Relaxed crystal structures

ZnCr2ZrSe6 (P-3m1), relaxed in r2SCAN+rVV10:
{"group": "P-3m1", "cell": {"a": 3.711, "c": 18.033}, "sites": [["Zn", "1a", 0, 0, 0], ["Cr", "2c", 0, 0, 0.1718], ["Zr", "1b", 0, 0, 0.5], ["Se", "2d", "1/3", "2/3", 0.084], ["Se", "2d", "1/3", "2/3", 0.4111], ["Se", "2d", "1/3", "2/3", 0.7571]]}

ZnCr2ZrSe6 (I41/amd), relaxed in r2SCAN+rVV10:
{"group": "I4_1/amd", "origin": 2, "cell": {"a": 7.573, "c": 31.205}, "sites": [["Zn", "8e", 0, 0.25, 0.1997], ["Zr", "8c", 0, 0, 0], ["Cr", "16h", 0, -0.0066, 0.3326], ["Se", "16h", 0, 0.0006, 0.2507], ["Se", "16h", 0, 0.0201, 0.085], ["Se", "16h", 0, 0.0267, 0.4131]]}

ZnCr2ZrSe6 (Cm), relaxed in r2SCAN+rVV10:
{"group": "Cm", "cell": {"a": 6.412, "b": 11.103, "c": 6.433, "beta": 86.65}, "sites": [["Zr", "2a", 0, 0, 0], ["Cr", "4b", -0.0383, 0.3311, 0.0008], ["Zn", "2a", 0.6391, 0, 0.4289], ["Se", "2a", 0.3041, 0, 0.2488], ["Se", "4b", 0.7728, 0.1728, 0.2309], ["Se", "2a", 0.6343, 0, 0.795], ["Se", "4b", 0.1511, 0.1766, 0.7694]]}

ZnCr2ZrSe6 (Cm), relaxed in r2SCAN+rVV10:
{"group": "Cm", "cell": {"a": 12.926, "b": 7.479, "c": 36.682, "beta": 89.92}, "sites": [["Zr", "2a", 0.5, 0, 0], ["Zr", "4b", 0.2515, 0.2471, -0.0011], ["Se", "2a", 0.3335, 0, 0.0432], ["Se", "2a", 0.6674, 0, 0.957], ["Se", "2a", 0.8378, 0, 0.0434], ["Se", "4b", 0.0833, 0.2473, 0.044], ["Se", "2a", 0.1634, 0, 0.9584], ["Se", "4b", 0.9199, 0.2453, 0.958], ["Zr", "2a", 0.6712, 0, 0.0829], ["Cr", "2a", 0.8241, 0, 0.1717], ["Zr", "4b", 0.5813, 0.2489, 0.1663], ["Se", "2a", 0.6626, 0, 0.212], ["Se", "2a", 0.9845, 0, 0.1297], ["Se", "2a", 0.1512, 0, 0.2148], ["Se", "4b", 0.412, 0.2703, 0.2133], ["Se", "2a", 0.4931, 0, 0.1273], ["Se", "4b", 0.253, 0.2533, 0.1304], ["Zn", "2a", 0.3294, 0, 0.2364], ["Cr", "2a", -0.0081, 0, 0.2556], ["Cr", "2a", 0.1599, 0, 0.3386], ["Cr", "4b", 0.9103, 0.2499, 0.3388], ["Zn", "2a", 0.6606, 0, 0.2791], ["Zn", "2a", 0.6602, 0, 0.4001], ["Se", "2a", -0.0066, 0, 0.3752], ["Se", "2a", 0.3275, 0, 0.3025], ["Se", "2a", 0.4812, 0, 0.3781], ["Se", "4b", 0.7493, 0.2689, 0.3781], ["Se", "2a", 0.84, 0, 0.2992], ["Se", "4b", 0.5699, 0.2699, 0.2987], ["Cr", "2a", 0.3266, 0, 0.4208], ["Cr", "2a", 0.4931, 0, 0.503], ["Cr", "4b", 0.2432, 0.25, 0.503], ["Zn", "2a", -0.0068, 0, 0.4419], ["Zn", "2a", -0.0068, 0, 0.5643], ["Se", "2a", 0.3263, 0, 0.5394], ["Se", "2a", 0.6601, 0, 0.4665], ["Se", "2a", 0.814, 0, 0.5423], ["Se", "4b", 0.0825, 0.2689, 0.5424], ["Se", "2a", 0.1724, 0, 0.4634], ["Se", "4b", 0.9037, 0.269, 0.4633], ["Cr", "2a", 0.6595, 0, 0.5851], ["Cr", "2a", 0.8261, 0, 0.6671], ["Cr", "4b", 0.5761, 0.2506, 0.6673], ["Zn", "2a", 0.3262, 0, 0.6061], ["Zn", "2a", 0.3268, 0, 0.7285], ["Se", "2a", 0.6596, 0, 0.7034], ["Se", "2a", -0.0068, 0, 0.6307], ["Se", "2a", 0.1464, 0, 0.7071], ["Se", "4b", 0.415, 0.2698, 0.7066], ["Se", "2a", 0.5053, 0, 0.6278], ["Se", "4b", 0.2365, 0.2686, 0.6276], ["Cr", "2a", -0.0094, 0, 0.7499], ["Zr", "2a", 0.1516, 0, 0.8376], ["Cr", "4b", 0.9076, 0.2536, 0.833], ["Zn", "2a", 0.6613, 0, 0.7699], ["Se", "2a", 0.9789, 0, 0.8728], ["Se", "2a", 0.3274, 0, 0.7944], ["Se", "2a", 0.4968, 0, 0.8694], ["Se", "4b", 0.7475, 0.2451, 0.8742], ["Se", "2a", 0.8375, 0, 0.7932], ["Se", "4b", 0.5652, 0.2605, 0.791], ["Zr", "2a", 0.3382, 0, 0.9123]]}

ZnCr2ZrSe6 (Cm), relaxed in r2SCAN+rVV10:
{"group": "Cm", "cell": {"a": 12.924, "b": 7.471, "c": 37.064, "beta": 96.63}, "sites": [["Zr", "2a", 0, 0, 0], ["Zr", "2a", 0.5002, 0, -0.0003], ["Zr", "4b", 0.2496, 0.2504, -0.0001], ["Se", "2a", 0.3478, 0, 0.0431], ["Se", "2a", 0.8475, 0, 0.043], ["Se", "4b", 0.0972, 0.2504, 0.0429], ["Se", "2a", 0.6524, 0, 0.9562], ["Se", "2a", 0.1525, 0, 0.9566], ["Se", "4b", 0.902, 0.25, 0.9565], ["Zn", "2a", 0.3852, 0, 0.1355], ["Zr", "2a", 0.8965, 0, 0.166], ["Cr", "4b", 0.6434, 0.2474, 0.1718], ["Se", "2a", 0.7368, 0, 0.2102], ["Se", "2a", 0.0591, 0, 0.1315], ["Se", "2a", 0.2272, 0, 0.2121], ["Se", "4b", 0.4996, 0.2612, 0.2137], ["Se", "2a", 0.5636, 0, 0.1318], ["Se", "4b", 0.2823, 0.2601, 0.1286], ["Zn", "2a", 0.4116, 0, 0.2356], ["Cr", "2a", 0.0881, 0, 0.255], ["Cr", "2a", 0.2803, 0, 0.3376], ["Cr", "4b", 0.0304, 0.2494, 0.3374], ["Zn", "2a", 0.7594, 0, 0.2761], ["Zn", "2a", 0.8006, 0, 0.3984], ["Se", "2a", 0.1256, 0, 0.3739], ["Se", "2a", 0.4349, 0, 0.3015], ["Se", "2a", 0.6143, 0, 0.3768], ["Se", "4b", 0.8831, 0.2685, 0.3769], ["Se", "2a", 0.9467, 0, 0.2977], ["Se", "4b", 0.6782, 0.2695, 0.2981], ["Cr", "2a", 0.4743, 0, 0.4193], ["Cr", "2a", 0.6682, 0, 0.5012], ["Cr", "4b", 0.418, 0.2502, 0.5012], ["Zn", "2a", 0.1477, 0, 0.4401], ["Zn", "2a", 0.1886, 0, 0.5629], ["Se", "2a", 0.5133, 0, 0.5374], ["Se", "2a", 0.8227, 0, 0.4648], ["Se", "2a", 0.0021, 0, 0.5406], ["Se", "4b", 0.2706, 0.2687, 0.5406], ["Se", "2a", 0.3341, 0, 0.4618], ["Se", "4b", 0.0655, 0.2687, 0.4618], ["Cr", "2a", 0.8619, 0, 0.5829], ["Cr", "2a", 0.0529, 0, 0.6649], ["Cr", "4b", 0.8071, 0.2457, 0.6649], ["Zn", "2a", 0.5353, 0, 0.6035], ["Zn", "2a", 0.5748, 0, 0.7222], ["Se", "2a", 0.9012, 0, 0.7017], ["Se", "2a", 0.2105, 0, 0.6287], ["Se", "2a", 0.3884, 0, 0.7044], ["Se", "4b", 0.659, 0.2708, 0.7045], ["Se", "2a", 0.7214, 0, 0.6256], ["Se", "4b", 0.4533, 0.2682, 0.6255], ["Cr", "2a", 0.2497, 0, 0.7471], ["Cr", "2a", 0.9441, 0, 0.8311], ["Zr", "2a", 0.4436, 0, 0.8334], ["Zr", "4b", 0.1956, 0.248, 0.8334], ["Se", "2a", 0.2924, 0, 0.8762], ["Se", "2a", 0.5972, 0, 0.7896], ["Se", "2a", 0.7989, 0, 0.8728], ["Se", "4b", 0.0374, 0.2384, 0.8728], ["Se", "2a", 0.0961, 0, 0.7885], ["Se", "4b", 0.8471, 0.2492, 0.7884]]}

ZnCr2ZrSe6 (Imma), relaxed in r2SCAN+rVV10:
{"group": "Imma", "cell": {"a": 7.497, "b": 22.565, "c": 10.52}, "sites": [["Zn", "8h", 0, 0.0821, 0.1283], ["Cr", "4b", 0, 0, 0.5], ["Zr", "8h", 0, 0.1698, 0.5169], ["Cr", "8g", 0.25, 0.0827, 0.75], ["Cr", "4c", 0.25, 0.25, 0.25], ["Se", "8h", 0, -0.0066, 0.2604], ["Se", "8h", 0, 0.1729, 0.2532], ["Se", "16j", 0.2621, 0.0795, -0.0081], ["Se", "8h", 0, 0.1595, 0.7619], ["Se", "8i", 0.2445, 0.25, 0.0058]]}

ZnCr2ZrSe6 (P2/m), relaxed in r2SCAN+rVV10:
{"group": "P2/m", "cell": {"a": 7.463, "b": 7.48, "c": 31.77, "beta": 89.88}, "sites": [["Zr", "1a", 0, 0, 0], ["Zr", "1d", 0.5, 0, 0], ["Se", "4o", 0.2504, 0.2566, -0.0006], ["Zr", "4o", 0.7479, 0.2513, 0.0851], ["Se", "2n", 0.0075, 0.5, 0.0854], ["Se", "2n", 0.4957, 0.5, 0.0897], ["Se", "2m", 0.0056, 0, 0.085], ["Se", "2m", 0.4932, 0, 0.0849], ["Zr", "2n", 0.0431, 0.5, 0.1693], ["Cr", "2n", 0.5031, 0.5, 0.1709], ["Se", "4o", 0.2749, 0.2459, 0.1734], ["Se", "4o", 0.7518, 0.2639, 0.1704], ["Zn", "2m", 0.7509, 0, 0.215], ["Cr", "4o", 0.2546, 0.2518, 0.2532], ["Se", "2m", 0.0251, 0, 0.2565], ["Se", "2m", 0.4812, 0, 0.2576], ["Se", "2n", 0.0217, 0.5, 0.2537], ["Se", "2n", 0.485, 0.5, 0.2506], ["Zn", "2n", 0.7469, 0.5, 0.2963], ["Cr", "2m", 0.0027, 0, 0.3358], ["Cr", "2m", 0.5004, 0, 0.3364], ["Se", "4o", 0.7512, 0.2287, 0.3388], ["Se", "4o", 0.2518, 0.2307, 0.3331], ["Zn", "2n", 0.251, 0.5, 0.3769], ["Cr", "4o", 0.7508, 0.2499, 0.4181], ["Se", "2n", 0.9804, 0.5, 0.4205], ["Se", "2n", 0.521, 0.5, 0.4205], ["Se", "2m", 0.9809, 0, 0.4154], ["Se", "2m", 0.5209, 0, 0.4158], ["Zn", "2m", 0.25, 0, 0.4592], ["Cr", "1f", 0, 0.5, 0.5], ["Cr", "1h", 0.5, 0.5, 0.5], ["Se", "4o", 0.2498, 0.2704, 0.5025]]}

ZnCr2ZrSe6 (Pmc21), relaxed in r2SCAN+rVV10:
{"group": "Pmc2_1", "cell": {"a": 7.48, "b": 31.768, "c": 7.463}, "sites": [["Zr", "2a", 0, 0.0007, 0.006], ["Se", "4c", 0.2566, -0.0006, 0.2555], ["Zr", "4c", 0.2512, 0.0851, 0.7525], ["Se", "2b", 0.5, 0.0854, 0.0125], ["Se", "2b", 0.5, 0.0895, 0.5006], ["Se", "2a", 0, 0.0853, 0.0112], ["Se", "2a", 0, 0.0847, 0.4987], ["Zr", "2b", 0.5, 0.1692, 0.0492], ["Cr", "2b", 0.5, 0.1709, 0.5092], ["Se", "4c", 0.2459, 0.1734, 0.2811], ["Se", "4c", 0.2639, 0.1704, 0.7579], ["Zn", "2a", 0, 0.215, 0.7573], ["Cr", "4c", 0.2518, 0.2532, 0.2615], ["Se", "2a", 0, 0.2564, 0.032], ["Se", "2a", 0, 0.2576, 0.4881], ["Se", "2b", 0.5, 0.2537, 0.0286], ["Se", "2b", 0.5, 0.2506, 0.4919], ["Zn", "2b", 0.5, 0.2963, 0.7543], ["Cr", "2a", 0, 0.3358, 0.0103], ["Cr", "2a", 0, 0.3364, 0.508], ["Se", "4c", 0.2287, 0.3387, 0.7588], ["Se", "4c", 0.2307, 0.3331, 0.2594], ["Zn", "2b", 0.5, 0.3769, 0.2589], ["Cr", "4c", 0.2499, 0.4181, 0.7592], ["Se", "2b", 0.5, 0.4205, 0.9888], ["Se", "2b", 0.5, 0.4205, 0.5294], ["Se", "2a", 0, 0.4154, 0.9892], ["Se", "2a", 0, 0.4158, 0.5292], ["Zn", "2a", 0, 0.4592, 0.2587], ["Cr", "2b", 0.5, 0.5, 0.0091], ["Se", "4c", 0.2704, 0.5025, 0.2591]]}

ZrSe2 (Fd-3m), no spin, relaxed in r2SCAN+rVV10:
{"group": "Fd-3m", "origin": 2, "cell": {"a": 10.767}, "sites": [["Zr", "16d", 0.5, 0.5, 0.5], ["Se", "32e", 0.2499, 0.2499, 0.2499]]}

ZnCr2ZrSe6 (Pmma), relaxed in r2SCAN+rVV10:
{"group": "Pmma", "cell": {"a": 7.479, "b": 7.49, "c": 31.693}, "sites": [["Zn", "2e", 0.25, 0, 0.2157], ["Zn", "2e", 0.25, 0, 0.5408], ["Zn", "2f", 0.25, 0.5, 0.2967], ["Zn", "2f", 0.25, 0.5, 0.6233], ["Cr", "2a", 0, 0, 0], ["Cr", "2d", 0, 0.5, 0.5], ["Cr", "4i", 0.0013, 0, 0.664], ["Cr", "4k", 0.25, 0.2498, 0.4181], ["Cr", "4k", 0.25, 0.2532, 0.7471], ["Zr", "4j", 0.0099, 0.5, 0.8351], ["Zr", "4k", 0.25, 0.2414, 0.0753], ["Se", "4i", 0.0044, 0, 0.9186], ["Se", "4i", 0.0203, 0, 0.4157], ["Se", "4i", 0.0228, 0, 0.7433], ["Se", "4j", 0.004, 0.5, 0.9173], ["Se", "4j", 0.0172, 0.5, 0.7477], ["Se", "4j", 0.0206, 0.5, 0.4203], ["Se", "4k", 0.25, 0.2277, 0.3387], ["Se", "4k", 0.25, 0.2302, 0.6671], ["Se", "4k", 0.25, 0.2346, 0.9949], ["Se", "4k", 0.25, 0.2427, 0.8278], ["Se", "4k", 0.25, 0.2507, 0.1669], ["Se", "4k", 0.25, 0.2709, 0.4976]]}
